Relaxed structures: CdS0.5625Te0.4375/Zn0.5Cd0.5Se on ZnTe(001)

Each layer is strained to the substrate's lattice, and an alloy is one quasirandom cell.

Bulk Zn0.5Cd0.5Se, strained in its (001) plane (8 Cd, 16 Se and 8 Zn atoms), relaxed in r2SCAN+rVV10:
32
Lattice="8.6083 0 0 0 8.6083 0 0 0 11.1537" pbc="T T T"
Zn 0.039 0.037 0.772
Cd 4.256 0.049 0.77
Cd 0.052 4.257 0.757
Cd 4.255 4.256 0.764
Se 6.571 0.124 2.099
Se 2.028 0.006 2.23
Se 6.459 4.184 2.226
Se 2.152 4.308 2.365
Zn 6.507 2.11 3.542
Cd 6.499 6.498 3.546
Zn 2.107 2.114 3.56
Zn 2.104 6.506 3.568
Se 4.308 2.03 4.752
Se 0.001 2.154 4.887
Se 4.188 6.569 4.876
Se 0.116 6.455 5.004
Zn 0.035 0.036 6.202
Zn 4.271 0.037 6.188
Zn 0.035 4.267 6.224
Cd 4.259 4.258 6.207
Se 6.457 0.004 7.402
Se 2.153 0.118 7.521
Se 6.57 4.31 7.534
Se 2.027 4.186 7.661
Zn 2.105 2.1 8.984
Cd 6.502 2.109 9.004
Cd 2.114 6.503 8.987
Cd 6.508 6.509 9
Se 4.181 2.151 10.317
Se 0.126 2.023 10.457
Se 4.308 6.458 10.46
Se 0.009 6.575 10.592

A superlattice of the two layers (36 Cd, 15 S, 24 Se, 9 Te and 12 Zn atoms), relaxed in r2SCAN:
96
Lattice="8.6083 0 0 0 8.6083 0 0 0 35.4105" pbc="T T T"
Cd 4.16 0.029 0.823
Cd 0.138 0.063 0.782
Cd 8.6 4.245 0.938
Cd 4.312 4.273 0.934
S 2.144 4.258 2.334
Te 6.472 0.029 2.391
S 2.131 0.055 2.36
S 6.467 4.26 2.382
Cd 2.056 6.452 3.655
Cd 2.152 2.169 3.823
Cd 6.596 6.302 3.919
Cd 6.454 2.288 4.046
S 0.078 2.179 5.335
S 4.226 2.181 5.344
S 0.108 6.437 5.331
Te 4.232 6.44 5.408
Cd 0.138 0.003 6.729
Cd 0.158 4.31 6.766
Cd 4.16 0.186 6.94
Cd 4.144 4.13 6.981
S 2.085 0.063 8.435
Te 6.517 0.074 8.446
S 2.081 4.248 8.447
Te 6.517 4.242 8.448
Cd 2.142 6.453 9.762
Cd 2.018 2.167 9.954
Cd 6.43 6.466 10.123
Cd 6.635 2.156 10.323
S 0.135 2.211 11.714
Te 4.221 2.205 11.73
Te 0.099 6.416 11.704
Te 4.18 6.388 11.733
Cd 0.19 0.161 13.198
Cd 0.039 4.158 13.387
Cd 4.109 8.6 13.415
Cd 4.295 4.291 13.63
Te 6.522 0.051 14.827
S 2.07 0.053 14.924
S 6.551 4.234 14.91
S 2.074 4.26 14.958
Cd 1.953 6.478 16.269
Cd 2.115 2.141 16.421
Cd 6.69 6.337 16.361
Cd 6.498 2.245 16.556
S 4.266 2.179 17.825
Te 4.294 6.421 17.802
S 0.049 2.064 17.956
S 0.042 6.558 17.988
Zn 0.029 0.031 19.213
Cd 4.278 0.135 19.347
Cd 0.057 4.296 19.287
Cd 4.24 4.159 19.42
Se 6.607 0.113 20.653
Se 2.002 0.012 20.752
Se 6.487 4.18 20.809
Se 2.111 4.291 20.958
Zn 2.085 2.09 22.142
Zn 6.531 2.097 22.111
Zn 2.098 6.517 22.136
Cd 6.498 6.5 22.126
Se 4.308 2.02 23.322
Se 8.607 2.142 23.5
Se 4.18 6.567 23.457
Se 0.116 6.456 23.597
Zn 0.032 0.029 24.823
Zn 4.267 0.035 24.782
Cd 4.251 4.246 24.799
Zn 0.031 4.266 24.838
Se 6.449 8.605 26.015
Se 2.153 0.114 26.139
Se 6.561 4.305 26.151
Se 2.025 4.185 26.282
Zn 2.1 2.096 27.613
Cd 6.503 2.098 27.629
Cd 2.102 6.504 27.623
Cd 6.507 6.509 27.629
Se 4.18 2.133 28.948
Se 0.122 2.001 29.105
Se 4.304 6.469 29.09
Se 0 6.589 29.246
Cd 0.033 4.25 30.539
Cd 4.262 4.254 30.528
Zn 0.04 0.036 30.628
Cd 4.244 0.046 30.584
Se 6.547 0.134 31.955
Se 6.447 4.19 32.019
Se 2.048 0.002 32.1
Se 2.154 4.306 32.117
Zn 6.459 2.147 33.384
Zn 2.148 2.166 33.383
Zn 2.138 6.444 33.401
Cd 6.474 6.485 33.381
Se 0.007 2.197 34.661
Se 4.296 2.17 34.672
Se 0.118 6.42 34.804
Se 4.189 6.435 34.769
